Relaxed structures: amorphous SiO2/HfO2 with an oxide layer of 50% Ag and 50% Nd

Each slab has the added oxide between SiO2 below and HfO2 above. Learned potentials melted, quenched and relaxed it. DFT then relaxed only its middle, for up to 12 steps.

A slab (Ag4Hf24Nd4O104Si24), relaxed in r2SCAN:
160
Lattice="10.5 0 0 0 10.5 0 0 0 29" pbc="T T F"
O 0.461 9.756 5.153
O 0.655 1.933 5.258
O 9.621 7.134 5.348
O 3.019 0.403 5.585
O 9.746 4.379 5.652
Si 1.363 0.512 5.762
Si 9.87 8.713 5.846
O 8.379 9.39 5.836
Si 10.28 2.947 6.243
Si 9.252 5.818 6.296
O 5.738 10.232 6.265
Si 4.124 10.233 6.643
O 7.651 5.815 6.701
O 3.642 8.702 6.704
O 8.962 2.128 6.781
O 4.944 6.432 6.779
Si 7.14 9.61 6.893
O 2.16 6.698 7.242
O 0.056 8.493 7.299
O 1.25 0.537 7.378
Si 3.674 7.267 7.414
Si 6.43 6.566 7.494
O 0.745 3.134 7.558
O 6.796 8.162 7.557
O 10.139 5.967 7.652
Si 0.728 7.141 7.894
O 7.773 0.113 8.007
O 4.055 0.388 8.136
Si 8.644 1.46 8.233
Si 0.999 1.764 8.415
O 6.143 5.999 9.015
O 3.961 7.389 9.009
O 10.046 1.352 9.107
Si 3.888 1.425 9.332
O 2.334 1.949 9.316
O 7.682 2.179 9.329
O 4.989 2.662 9.302
O 0.807 7.195 9.489
Si 6.404 2.863 10.083
Si 5.05 6.707 10.064
O 6.944 4.314 10.405
O 4.354 0.503 10.548
O 9.12 5.919 10.541
Si 0.16 6.421 10.759
O 4.354 5.562 11.001
O 0.975 5.067 11.085
O 5.702 7.794 11.068
Si 8.028 5.037 11.378
O 6.311 2.109 11.536
O 7.139 9.832 11.842
Nd 8.563 0.938 11.895
O 0.346 7.519 11.904
O 2.225 10.381 11.94
Si 3.753 0.165 11.997
O 1.093 2.532 12.027
O 8.748 3.67 12.042
Si 1.27 4.077 12.336
Si 6.059 8.772 12.352
O 7.337 5.901 12.487
Si 4.164 5.196 12.59
O 4.613 9.496 12.735
O 10.02 9.899 12.843
O 4.035 1.574 12.879
Si 5.464 2.388 12.941
O 2.734 4.504 12.865
O 5.226 3.993 13.06
Si 0.208 8.454 13.197
Nd 1.185 0.895 13.631
Si 9.306 3.565 13.592
O 0.234 4.37 13.617
O 4.404 6.433 13.566
O 9.451 1.96 13.849
O 6.498 8.233 13.848
O 1.566 8.802 14.014
O 6.4 1.763 14.075
O 9.82 7.518 14.21
O 8.295 4.253 14.637
Nd 6.741 6.083 14.622
Nd 3.353 7.916 15.143
Ag 5.029 0.718 15.398
Ag 7.236 9.526 15.436
Si 10.074 7.609 15.815
O 0.927 1.134 15.987
Ag 7.129 2.832 15.982
O 9.729 9.176 16.133
O 4.896 6.333 16.213
O 1.138 7.107 16.236
O 3.43 10.11 16.21
O 8.949 6.515 16.345
Ag 9.805 4.081 16.357
Hf 9.725 0.563 16.893
O 7.677 0.459 17.127
Hf 2.362 0.755 17.401
O 3.303 2.418 17.744
O 9.829 2.403 17.854
O 6.557 2.675 18.027
O 6.846 5.213 18.007
O 6.864 7.61 18.001
O 3.375 7.777 17.971
Hf 5.013 6.251 18.141
Hf 1.548 6.622 18.199
O 10.182 7.693 18.262
O 2.941 5.192 18.437
Hf 8.585 6.26 18.369
O 0.377 10.409 18.366
O 0.14 5.14 18.471
Hf 6.916 1.007 18.961
O 2.739 0.069 19.232
O 5.496 10.033 19.24
Hf 3.43 3.403 19.442
Hf 10.128 3.416 19.51
O 8.339 10.01 19.543
Hf 6.736 3.878 19.614
Hf 3.532 8.917 19.629
Hf 10.158 9.039 19.645
O 4.979 4.806 19.687
Hf 6.828 8.588 19.663
O 8.574 4.781 19.806
O 1.523 2.757 20.025
O 1.614 7.828 19.985
O 8.311 2.219 20.09
O 5.2 2.251 20.109
O 5.09 7.507 20.079
O 8.569 7.499 20.128
O 3.301 3.509 21.747
O 6.802 3.51 21.748
O 3.304 8.759 21.745
O 6.806 8.761 21.744
O 10.306 8.761 21.744
O 10.304 3.508 21.75
O 3.303 0.982 21.94
O 6.805 0.984 21.942
O 10.303 0.981 21.944
O 3.304 6.233 21.943
O 6.801 6.232 21.942
O 10.3 6.232 21.944
Hf 1.553 2.096 22.232
Hf 5.054 2.097 22.23
Hf 8.555 2.098 22.233
Hf 1.552 7.346 22.228
Hf 5.053 7.348 22.229
Hf 8.551 7.346 22.23
Hf 3.302 4.76 23.332
Hf 6.8 4.76 23.332
Hf 10.302 4.76 23.334
Hf 3.303 10.01 23.33
Hf 6.804 10.011 23.33
Hf 10.303 10.008 23.331
O 1.553 3.464 23.705
O 5.052 3.464 23.702
O 8.554 3.466 23.705
O 1.552 8.715 23.699
O 5.055 8.716 23.7
O 8.553 8.715 23.701
O 1.554 0.656 23.758
O 5.052 0.656 23.754
O 8.552 0.657 23.759
O 1.552 5.906 23.755
O 5.052 5.906 23.757
O 8.549 5.906 23.758

A slab (Ag4Hf24Nd4O104Si24), relaxed in r2SCAN:
160
Lattice="10.5 0 0 0 10.5 0 0 0 29" pbc="T T F"
O 3.448 8.718 5.141
O 0.634 7.739 5.295
O 6.03 9.548 5.27
O 8.596 8.468 5.629
O 4.009 0.845 5.737
O 7.993 0.663 5.902
Si 2.166 7.961 5.866
Si 4.506 9.771 5.852
O 9.42 3.087 6.02
Si 7.485 9.611 6.043
O 9.349 5.873 6.112
O 2.666 6.396 6.093
O 3.148 3.468 6.204
Si 9.773 7.464 6.185
O 10.472 0.589 6.286
Si 9.185 1.55 6.58
Si 3.411 1.947 6.799
Si 9.834 4.478 6.826
Si 2.521 4.906 6.801
O 0.948 4.583 6.975
O 1.863 9.152 6.981
Si 1.078 0.036 7.342
O 4.611 9.432 7.45
O 2.069 1.305 7.458
O 7.209 9.273 7.606
O 10.144 7.732 7.762
O 4.399 2.02 8.097
O 8.902 1.745 8.18
O 3.348 5.159 8.158
O 9.188 4.302 8.314
Si 5.838 8.989 8.404
O 0.243 10.16 8.682
O 5.655 7.423 8.793
Si 8.797 3.029 9.21
Si 10.435 7.015 9.292
O 1.157 5.883 9.46
Si 3.745 2.335 9.602
Si 2.646 5.163 9.601
O 6.2 9.892 9.704
O 7.335 3.519 9.762
O 2.642 3.537 9.873
O 9.005 6.595 9.97
O 3.11 0.981 10.228
Si 5.215 6.774 10.238
Si 0.041 9.736 10.234
O 0.476 8.188 10.253
O 3.81 5.978 10.381
O 5.002 2.697 10.51
O 9.811 2.888 10.453
O 8.927 9.837 10.616
O 6.501 5.92 10.744
O 7.428 1.379 10.83
Si 7.368 10.298 10.754
Si 6.534 2.718 10.919
O 4.94 8.076 11.133
Si 8.06 6.154 11.231
O 1.063 10.394 11.343
Si 2.574 0.485 11.679
O 8.691 4.826 11.885
Si 9.76 3.572 11.963
O 6.586 9.956 12.165
O 0.723 4.111 12.334
Si 5.147 9.143 12.289
O 3.757 10 12.323
O 7.901 7.313 12.397
O 6.425 3.017 12.516
O 2.367 1.641 12.789
O 3.639 4.654 12.807
O 9.21 2.467 13.002
Hf 2.219 3.538 13.525
O 5.531 8.213 13.581
Hf 5.315 4.162 13.742
Si 6.951 7.253 13.748
O 6.298 5.805 13.787
Ag 0.147 1.125 13.905
Nd 7.416 1.463 14.294
O 3.868 3.28 14.947
O 5.675 0.277 14.966
O 7.579 7.706 15.133
O 1.218 3.8 15.232
O 6.528 3.426 15.28
Ag 3.5 1.137 15.419
O 0.597 7.843 15.696
O 0.062 10.459 15.675
Nd 4.971 8.858 15.789
O 2.681 9.581 15.839
Ag 2.371 6.598 15.956
Si 1.116 9.306 16.164
O 8.447 1.734 16.391
O 9.222 4.659 16.524
O 4.428 6.43 16.494
Nd 9.187 7.09 16.838
Hf 7.636 3.563 16.966
Hf 0.562 3.809 17.041
Nd 4.379 3.929 17.204
Hf 9.497 0.397 17.545
O 8.402 9.182 17.544
O 6.054 2.384 17.85
O 6.459 5.254 17.818
O 0.876 5.636 17.778
O 0.717 9.434 17.785
O 2.385 3.111 17.918
Ag 4.64 0.625 18.036
O 0.135 2.029 18.027
O 5.757 8.739 17.954
Hf 4.724 6.933 18.46
O 3.079 7.895 18.864
O 8.275 3.615 18.987
O 3.674 5.304 19.034
O 8.337 7.087 19.082
O 2.862 0.414 19.197
O 8.313 0.534 19.19
Hf 7.27 9.038 19.27
Hf 1.595 1.978 19.497
Hf 7.371 5.38 19.637
Hf 1.788 5.695 19.566
Hf 1.755 9.215 19.576
Hf 6.961 2.014 19.656
O 5.982 7.162 20.045
O 5.983 0.237 20.063
O 0.515 0.324 20.107
O 0.907 3.906 20.059
O 0.786 7.383 20.095
O 5.997 3.823 20.168
O 1.91 2.078 21.717
O 7.16 2.068 21.718
O 1.912 5.566 21.712
O 7.161 5.57 21.715
O 1.912 9.069 21.716
O 7.162 9.064 21.718
O 4.635 2.067 21.911
O 9.883 2.072 21.909
O 4.636 5.567 21.908
O 9.886 5.57 21.905
O 4.636 9.067 21.909
O 9.888 9.073 21.911
Hf 0.5 0.323 22.201
Hf 5.751 0.317 22.202
Hf 0.503 3.821 22.199
Hf 5.751 3.819 22.201
Hf 0.503 7.319 22.196
Hf 5.754 7.317 22.201
Hf 3.166 2.069 23.3
Hf 8.416 2.07 23.301
Hf 3.167 5.567 23.297
Hf 8.419 5.568 23.299
Hf 3.167 9.066 23.299
Hf 8.418 9.067 23.3
O 1.874 0.325 23.671
O 4.314 0.316 23.724
O 7.123 0.318 23.671
O 9.564 0.321 23.727
O 1.875 3.825 23.674
O 4.316 3.818 23.725
O 7.126 3.822 23.671
O 9.567 3.82 23.724
O 1.876 7.318 23.668
O 4.316 7.317 23.725
O 7.126 7.319 23.675
O 9.568 7.318 23.721

A slab (Ag4Hf24Nd4O104Si24), relaxed in r2SCAN:
160
Lattice="10.5 0 0 0 10.5 0 0 0 29" pbc="T T F"
O 6.463 9.793 5.247
O 0.962 0.732 5.301
O 8.982 10.395 5.308
O 3.79 0.089 5.529
O 9.45 2.54 5.549
O 8.366 7.775 5.485
O 7.145 3.904 5.628
Si 7.912 9.303 5.826
Si 9.97 1.032 5.908
O 9.337 5.275 5.858
O 4.889 5.607 5.931
O 4.597 8.189 5.975
Si 5.062 9.721 6.085
Si 2.286 0.317 6.165
O 4.737 3.018 6.171
Si 8.681 3.822 6.196
Si 5.747 4.28 6.363
Si 9.066 6.73 6.54
Si 4.341 6.861 6.836
O 0.046 7.358 6.87
O 1.889 9.407 6.876
O 2.49 1.681 7.038
O 2.732 6.909 7.181
Si 3.699 2.698 7.361
Si 1.471 7.931 7.434
O 9.979 0.842 7.524
O 7.829 9.237 7.46
O 5.452 10.163 7.624
O 8.748 3.639 7.816
O 8.011 6.479 7.8
O 3.157 4.156 7.901
O 6.177 4.528 7.914
O 5.326 6.929 8.146
O 0.675 4.201 8.54
Si 6.609 5.971 8.52
Si 6.807 9.943 8.514
O 4.516 2.015 8.58
O 7.745 0.683 9.033
Si 9.383 0.805 9.023
O 1.177 8.077 9.02
Si 9.697 3.7 9.12
Si 2.166 4.095 9.198
O 9.801 2.196 9.734
O 6.28 9.195 9.831
O 10.056 10.065 9.809
O 2.494 2.668 10.005
Si 4.004 1.98 10.098
O 6.854 6.015 10.098
O 2.473 5.313 10.215
O 9.055 4.6 10.304
Si 0.544 8.846 10.299
O 4.274 0.462 10.61
Si 5.304 9.767 11.021
O 4.869 2.89 11.075
O 1.843 9.461 11.079
Si 7.838 5.285 11.189
O 10.26 7.939 11.359
O 4.331 8.534 11.403
Ag 8.293 8.844 11.648
Si 2.703 5.523 11.812
O 6.85 4.225 11.936
Si 2.848 8.642 12.034
Si 5.309 3.896 12.247
O 4.222 5.128 12.216
O 2.388 7.081 12.231
O 6.319 10.102 12.222
O 8.416 6.256 12.302
O 1.548 4.757 12.642
Nd 10.392 6.48 13.41
Ag 6.389 8.294 13.444
O 2.909 9.42 13.448
O 5.171 3.141 13.677
Ag 6.255 0.954 14.021
Ag 10.223 10.405 14.062
O 6.166 6.339 14.299
Nd 1.679 3.287 14.432
O 0.717 8.321 14.445
O 10.354 2.142 14.485
O 8.182 4.373 14.83
Si 2.147 8.97 14.845
O 8.056 10.176 14.822
Si 7.457 5.739 15.164
O 8.517 7 15.298
O 0.732 5.068 15.475
O 3.842 5.077 15.465
O 3.187 7.923 15.542
Hf 4.776 3.317 15.663
O 3.238 2.2 15.756
Hf 4.773 6.79 15.773
O 1.894 10.285 15.75
Nd 8.693 2.314 15.866
O 6.208 8.556 16.241
Hf 8.213 8.86 16.206
O 6.304 2.097 16.307
O 6.502 5.445 16.53
O 9.121 10.468 17.323
Hf 0.416 5.227 17.383
Hf 2.567 0.377 17.524
O 4.547 0.129 17.626
O 9.654 3.677 17.612
O 4.567 3.596 17.804
O 10.105 6.948 17.755
O 4.799 6.951 17.836
Hf 5.706 1.735 18.29
Hf 5.699 8.999 18.262
O 7.681 8.373 18.391
O 2.085 2.052 18.535
O 2.069 5.069 18.489
Hf 5.855 5.159 18.472
O 2.183 9.262 18.45
O 6.998 3.26 18.702
O 6.82 0.215 18.965
Nd 2.883 7.288 19.303
Hf 8.813 10.483 19.277
Hf 3.159 3.489 19.39
O 7.536 5.624 19.364
Hf 8.949 7.099 19.381
Hf 8.767 3.704 19.456
O 9.491 1.818 19.807
O 4.591 2.06 19.893
O 4.479 5.214 19.909
O 10.001 5.304 19.881
O 4.744 8.636 19.895
O 9.816 8.867 19.938
O 8.582 7.086 21.55
O 3.327 0.086 21.566
O 8.58 0.092 21.552
O 3.328 3.576 21.573
O 8.58 3.588 21.552
O 3.33 7.074 21.566
O 5.851 0.088 21.75
O 5.854 7.084 21.746
O 0.605 0.088 21.762
O 0.606 3.586 21.765
O 5.853 3.586 21.756
O 0.608 7.089 21.757
Hf 9.989 1.838 22.044
Hf 9.991 5.338 22.04
Hf 4.737 8.834 22.043
Hf 9.992 8.838 22.041
Hf 4.733 1.836 22.052
Hf 4.735 5.334 22.051
Hf 7.321 0.089 23.135
Hf 7.324 3.588 23.137
Hf 7.324 7.088 23.132
Hf 2.073 0.084 23.153
Hf 2.071 3.583 23.157
Hf 2.072 7.083 23.151
O 3.364 1.828 23.53
O 8.611 1.842 23.509
O 3.363 5.333 23.525
O 8.612 5.342 23.504
O 3.364 8.829 23.514
O 8.611 8.839 23.502
O 0.92 1.835 23.581
O 6.172 1.838 23.571
O 0.92 5.338 23.577
O 6.173 5.341 23.571
O 0.921 8.836 23.578
O 6.173 8.838 23.565

A slab (Ag4Hf24Nd4O104Si24), relaxed in r2SCAN:
160
Lattice="10.5 0 0 0 10.5 0 0 0 29" pbc="T T F"
O 3.967 4.629 5.124
O 3.258 1.998 5.36
O 1.226 3.705 5.416
O 4.621 7.228 5.457
Si 2.859 3.557 5.719
O 6.643 5.344 5.787
Si 5.016 5.669 5.871
O 6.356 9.007 6.122
O 9.648 1.973 6.188
O 9.304 4.615 6.167
O 8.404 7.239 6.225
O 3.869 9.921 6.176
O 8.76 9.915 6.349
Si 10.417 3.417 6.398
Si 4.815 8.59 6.391
Si 3.644 0.997 6.606
Si 8.084 5.656 6.552
Si 7.81 8.662 6.754
Si 8.967 0.831 7.136
O 5.014 1.647 7.195
O 2.965 3.715 7.331
O 4.716 5.544 7.449
O 2.458 1.23 7.748
O 7.546 1.38 7.695
O 0.539 3.223 7.917
O 4.599 8.04 7.921
O 2.336 6.853 8.105
O 8.011 5.58 8.181
Si 6.07 1.26 8.342
Si 2.073 2.758 8.283
Si 3.93 6.607 8.347
O 9.85 0.458 8.431
O 7.625 8.585 8.387
O 5.637 10.237 8.71
O 10.43 6.488 8.905
O 0.984 8.976 8.996
Si 1.261 7.409 9.177
Si 8.93 6.18 9.353
Si 6.578 9.173 9.519
O 5.978 2.266 9.6
Si 0.209 10.237 9.612
O 2.153 3.322 9.794
O 4.008 6.085 9.868
O 1.269 0.735 10.303
O 5.901 8.05 10.385
O 7.441 10.194 10.452
O 3.826 1.418 10.728
O 1.775 7.137 10.698
O 8.499 6.233 10.822
O 9.863 9.468 10.778
Si 5.173 2.352 11.022
Ag 6.297 5.632 11.109
Si 3.112 6.316 11.214
Si 1.695 3.641 11.316
Ag 4.376 9.225 11.329
Si 2.438 0.954 11.463
O 0.148 4.12 11.528
O 4.973 3.837 11.565
Si 8.506 9.821 11.586
O 2.546 4.912 11.843
O 5.95 1.494 12.17
O 1.951 2.332 12.222
O 8.165 3.262 12.154
O 3.943 6.973 12.383
O 2.654 10.159 12.373
O 8.838 0.611 12.469
O 8.028 8.649 12.583
Si 9.571 3.923 12.716
Ag 10.118 7.385 12.933
Si 8.415 1.971 13.182
O 9.821 2.643 13.728
O 9.331 5.225 13.66
Si 5.685 1.458 13.794
Nd 4.398 4.794 13.841
O 5.41 10.355 14.037
Hf 6.721 8.89 14.129
Nd 3.1 8.544 14.203
O 7.274 1.705 14.302
O 4.683 2.524 14.377
O 6.707 5.067 14.406
O 2.692 6.306 14.687
O 5.446 7.55 14.713
Si 8.235 5.149 14.934
O 0.622 7.923 15.019
O 7.909 9.31 15.522
O 8.185 6.665 15.61
O 8.547 4.047 16.04
O 4.643 5.119 16.155
Hf 9.594 8.323 16.228
O 3.545 9.307 16.193
Hf 1.6 6.349 16.31
Hf 6.116 6.365 16.268
Ag 8.43 0.942 16.37
O 1.312 4.487 16.627
O 10.088 9.83 17.229
O 10.345 6.947 17.495
O 6.581 2.18 17.704
O 2.793 7.088 17.741
O 5.716 7.661 17.731
O 9.824 2.184 17.822
Nd 4.708 3.521 17.767
O 2.708 2.435 17.949
Hf 8.193 3.451 18.011
O 6.823 5.19 17.974
Hf 3.835 8.977 18.043
Hf 0.891 3.411 18.271
O 4.795 0.083 18.799
O 9.591 4.577 18.861
O 2.248 9.967 18.886
Nd 10.108 0.236 19.304
O 4.554 5.225 19.354
Hf 6.167 6.559 19.422
O 7.913 10.277 19.352
Hf 6.513 1.067 19.489
Hf 3.021 1.183 19.507
O 1.425 4.978 19.454
Hf 10.009 6.403 19.469
Hf 2.857 6.292 19.61
O 8.137 7.17 19.832
O 1.156 2.11 19.947
O 7.891 2.588 19.923
O 4.672 2.353 19.984
O 1.103 7.553 20.022
O 4.486 7.75 19.963
O 2.86 1.151 21.626
O 6.357 1.153 21.624
O 9.855 1.15 21.621
O 2.859 6.401 21.624
O 6.353 6.401 21.626
O 9.858 6.4 21.622
O 2.861 3.678 21.817
O 6.354 3.679 21.818
O 9.859 3.676 21.817
O 2.86 8.927 21.817
O 6.356 8.929 21.816
O 9.858 8.928 21.816
Hf 1.11 2.562 22.104
Hf 4.607 2.56 22.108
Hf 8.107 2.562 22.106
Hf 1.108 7.813 22.103
Hf 4.608 7.811 22.107
Hf 8.107 7.813 22.105
Hf 2.86 5.147 23.208
Hf 6.357 5.147 23.21
Hf 9.859 5.147 23.205
Hf 2.86 10.397 23.208
Hf 6.358 10.398 23.208
Hf 9.859 10.4 23.206
O 1.104 1.193 23.578
O 4.612 1.191 23.584
O 8.11 1.192 23.581
O 1.111 3.999 23.631
O 4.606 3.997 23.639
O 8.107 3.998 23.632
O 1.105 6.441 23.575
O 4.608 6.44 23.582
O 8.11 6.439 23.576
O 4.609 9.248 23.635
O 8.107 9.25 23.632
O 1.111 9.252 23.63

A slab (Ag4Hf24Nd4O104Si24), relaxed in r2SCAN:
160
Lattice="10.5 0 0 0 10.5 0 0 0 29" pbc="T T F"
O 2.502 4.258 5.126
O 5.231 5.897 5.348
O 10.445 3.09 5.545
Si 3.899 4.96 5.776
O 7.493 2.953 5.97
O 7.966 6.501 6.005
Si 1.437 3.488 6.139
O 4.702 3.563 6.104
Si 9.06 3.06 6.485
Si 6.396 6.218 6.492
O 0.376 6.528 6.518
O 3.147 6.063 6.748
O 2.119 2.193 6.803
Si 6.14 3.351 6.853
Si 9.309 6.097 6.888
O 9.16 4.525 7.13
O 5.918 7.503 7.348
O 6.425 4.864 7.43
Si 1.668 5.991 7.439
O 9.197 1.808 7.518
O 1.319 4.409 7.499
O 5.834 2.175 7.922
O 5.696 10.062 8.087
O 3.481 0.656 8.168
O 9.209 6.753 8.336
Si 2.323 1.757 8.356
Si 6.169 8.598 8.508
Si 5.029 0.92 8.587
O 7.749 8.847 8.699
O 0.892 1.212 8.877
O 1.892 6.64 8.918
Si 9.854 1.72 9.001
Si 8.882 7.911 9.382
O 2.981 2.749 9.477
O 8.933 0.666 9.777
O 9.773 3.121 9.815
O 10.11 8.872 9.815
O 5.503 8.295 9.941
O 5.023 1.205 10.183
Si 1.711 6.188 10.516
Si 3.939 2.337 10.756
O 0.484 5.155 10.814
O 8.359 7.194 10.758
Si 9.671 10.113 10.796
Ag 7.644 4.915 10.877
O 3.028 5.374 10.988
O 4.905 3.585 11.111
O 5.558 6.056 11.131
Ag 7.051 1.293 11.19
Si 10.451 3.654 11.238
O 1.613 7.544 11.359
Si 5.437 7.669 11.428
O 0.23 0.382 11.628
Si 4.421 5.025 11.673
O 8.422 9.623 11.694
O 1.027 2.642 11.787
O 2.44 10.051 11.862
O 3.204 1.79 12.029
Si 1.657 1.05 12.234
O 4.066 8.008 12.157
Si 8.24 8.073 12.202
O 9.187 3.818 12.287
Si 2.498 8.53 12.339
O 6.622 8.038 12.465
O 7.566 1.869 13.198
O 4.434 5.069 13.282
O 9.258 7.695 13.305
O 7.029 4.501 13.455
Si 8.195 3.318 13.559
O 1.381 0.995 13.839
Ag 5.798 0.802 13.869
O 2.143 8.266 13.871
Si 5.72 4.94 14.323
O 3.876 0.585 14.88
O 8.84 3.239 15.015
O 5.852 6.394 15.006
Si 2.257 0.813 15.173
Nd 0.119 7.76 15.261
O 5.338 3.786 15.381
Ag 8.585 0.977 15.487
Nd 3.708 7.459 15.528
O 8.729 6.524 15.71
O 1.813 6.271 15.768
O 2.415 2.217 16
O 5.534 8.851 16.126
O 8.727 9.319 16.118
O 1.666 10.057 16.051
Hf 4.498 2.146 16.169
Hf 7.206 7.702 16.185
O 5.831 0.945 16.882
Nd 8.801 4.609 17.032
Nd 1.903 4.628 17.378
O 0.043 3.136 17.624
O 3.961 5.957 17.61
O 6.835 6.251 17.621
O 4.04 3.25 17.838
O 0.039 5.821 17.773
O 0.229 8.402 17.782
O 3.551 8.491 17.761
O 6.944 3.484 17.89
Hf 5.255 9.813 17.997
O 7.207 8.783 18.067
Hf 1.867 9.672 18.097
Hf 9.12 9.714 18.135
O 3.385 0.542 18.229
Hf 5.449 4.803 18.286
O 8.505 1.035 18.605
O 0.396 0.334 18.767
Hf 10.499 2.23 19.307
Hf 7.126 2.197 19.415
Hf 0.119 6.963 19.368
Hf 3.623 7.172 19.419
O 5.571 0.866 19.487
Hf 3.815 2.056 19.495
O 1.971 6.021 19.48
Hf 7.174 7.253 19.51
O 8.764 6.13 19.587
O 1.921 2.923 19.767
O 5.422 6.074 19.817
O 5.284 8.634 19.811
O 5.358 3.423 19.95
O 1.979 8.617 19.875
O 8.968 8.664 19.875
O 8.861 3.248 19.963
O 0.144 2.163 21.562
O 3.641 2.163 21.562
O 7.143 2.165 21.561
O 0.145 7.413 21.564
O 3.642 7.413 21.565
O 7.146 7.414 21.564
O 0.149 4.69 21.759
O 3.648 4.689 21.758
O 7.149 4.691 21.756
O 0.147 9.939 21.758
O 3.647 9.939 21.758
O 7.148 9.94 21.755
Hf 1.897 3.575 22.048
Hf 5.398 3.576 22.046
Hf 8.898 3.577 22.046
Hf 1.897 8.825 22.05
Hf 5.397 8.827 22.047
Hf 8.897 8.826 22.048
Hf 0.148 0.912 23.146
Hf 3.648 0.912 23.146
Hf 7.148 0.912 23.145
Hf 0.15 6.161 23.148
Hf 3.65 6.159 23.148
Hf 7.149 6.161 23.148
O 1.894 2.204 23.521
O 5.395 2.206 23.517
O 8.895 2.206 23.517
O 1.895 7.454 23.523
O 5.395 7.455 23.52
O 8.897 7.456 23.521
O 1.9 5.013 23.573
O 5.4 5.014 23.572
O 8.899 5.014 23.572
O 1.898 10.263 23.572
O 5.399 10.264 23.571
O 8.898 10.264 23.572

A slab (Ag4Hf24Nd4O104Si24), relaxed in r2SCAN:
160
Lattice="10.5 0 0 0 10.5 0 0 0 29" pbc="T T F"
O 4.016 4.548 5.409
O 1.372 5.433 5.529
O 9.2 5.596 5.481
O 5.059 8.904 5.49
O 6.581 5.103 5.615
O 3.246 7.139 5.589
O 7.426 7.683 5.654
O 7.062 10.428 5.727
O 5.934 2.507 5.773
O 8.515 2.015 5.876
O 2.529 9.743 5.867
O 0.161 3.307 6.049
Si 2.9 5.617 5.997
Si 5.436 4.038 6.081
Si 7.759 6.128 6.064
O 0.315 0.647 6.179
Si 0.003 4.905 6.202
Si 3.629 8.592 6.161
Si 6.535 8.962 6.156
Si 7.073 1.446 6.307
Si 9.963 1.967 6.579
Si 1.467 10.311 6.952
O 2.956 5.472 7.622
O 5.168 4.098 7.696
O 7.894 6.068 7.674
O 0.84 8.974 7.671
O 10.377 5.223 7.801
O 3.792 8.636 7.796
O 6.391 8.9 7.795
O 7.075 1.338 7.925
O 2.117 0.875 8.026
O 9.82 1.981 8.199
O 5.305 6.587 8.155
Si 4.356 5.309 8.42
O 4.625 1.343 8.505
Si 5.158 8.145 8.538
Si 9.157 5.873 8.654
Si 10.472 8.747 9.039
O 9.606 7.38 9.05
Si 3.234 1.021 9.18
O 9.632 10.084 9.291
Si 6.306 1.652 9.366
Ag 0.908 3.401 9.45
Si 9.297 1.15 9.627
O 6.639 3.271 9.573
O 8.822 4.901 9.877
O 4.019 5.153 9.976
O 7.737 1.068 10.136
O 3.088 10.199 10.102
O 5.219 8.261 10.151
O 2.969 2.271 10.274
O 0.984 8.535 10.268
Si 7.538 4.149 10.565
O 10.202 1.884 10.754
O 5.41 1.444 10.895
O 6.495 5.311 11.03
Si 2.128 9.313 11.05
Si 4.92 5.117 11.325
Si 4.103 2.215 11.486
Si 4.663 8.014 11.658
O 3.057 8.181 11.694
O 8.131 3.444 11.873
O 4.502 3.711 12.02
O 4.647 6.433 12.215
O 1.515 10.189 12.241
O 3.522 1.388 12.743
Ag 6.285 0.554 12.907
O 5.324 8.806 12.859
Nd 10.123 2.939 13.028
Si 2.223 0.601 13.384
Ag 6.934 3.6 13.527
O 1.124 1.584 13.932
O 0.398 4.936 13.865
Ag 8.792 5.806 14.36
O 2.837 10.095 14.549
O 3.491 5.293 14.713
Nd 4.49 7.513 14.663
O 6.802 6.927 14.901
O 6.021 0.769 15.069
O 9.224 2.923 15.312
O 6.208 3.828 15.376
Hf 1.577 5.508 15.368
O 1.965 7.437 15.41
Hf 4.263 0.501 15.905
O 3.758 2.397 15.879
Hf 4.451 4.171 16.099
Hf 1.431 9.216 16.194
O 10.025 9.025 16.43
Nd 7.231 2.111 16.545
Si 10.091 3.535 16.534
Si 6.888 6.669 16.479
O 4.517 8.967 16.513
O 10.384 5.169 16.61
O 1.088 2.988 16.713
O 5.397 6.057 16.901
O 2.277 0.405 16.988
O 7.967 5.639 17.017
O 2.608 5.048 17.231
O 7.093 8.048 17.381
O 8.681 0.488 17.611
O 5.412 0.633 17.706
O 9.139 3.28 17.883
O 5.299 3.547 18.013
O 1.767 8.741 18.075
Hf 8.936 8.97 18.127
Hf 5.358 9.007 18.404
Hf 1.926 3.425 18.526
Hf 9.062 5.385 18.683
O 9.793 7.215 18.69
Hf 1.935 0.212 18.932
Hf 5.308 5.456 18.947
Nd 1.999 6.698 18.932
O 4.439 7.297 18.956
O 0.649 1.933 19.107
O 3.224 1.996 19.058
Hf 9.169 1.479 19.196
Hf 5.27 1.831 19.27
O 7.225 2.094 19.297
O 0.447 4.689 19.404
O 7.138 9.493 19.443
O 10.384 10.004 19.438
O 7.201 5.005 19.515
O 3.799 9.927 19.51
O 3.528 4.685 19.559
O 1.923 0.656 21.133
O 5.426 0.654 21.131
O 8.923 0.655 21.136
O 1.924 5.903 21.121
O 5.426 5.904 21.12
O 8.925 5.903 21.12
O 1.925 3.375 21.32
O 5.422 3.376 21.321
O 8.923 3.376 21.322
O 1.924 8.629 21.325
O 5.423 8.628 21.324
O 8.924 8.628 21.326
Hf 0.174 4.49 21.602
Hf 3.674 4.489 21.604
Hf 7.173 4.49 21.603
Hf 0.174 9.743 21.617
Hf 3.675 9.741 21.615
Hf 7.174 9.742 21.616
Hf 1.924 1.906 22.715
Hf 5.423 1.904 22.714
Hf 8.922 1.908 22.716
Hf 8.923 7.15 22.707
Hf 1.923 7.151 22.707
Hf 5.423 7.151 22.707
O 0.175 0.609 23.092
O 3.678 0.607 23.089
O 7.172 0.609 23.091
O 3.672 3.049 23.135
O 0.174 3.051 23.132
O 7.171 3.051 23.133
O 0.173 5.855 23.077
O 3.675 5.855 23.078
O 7.176 5.856 23.077
O 0.174 8.295 23.136
O 3.672 8.295 23.137
O 7.171 8.296 23.136
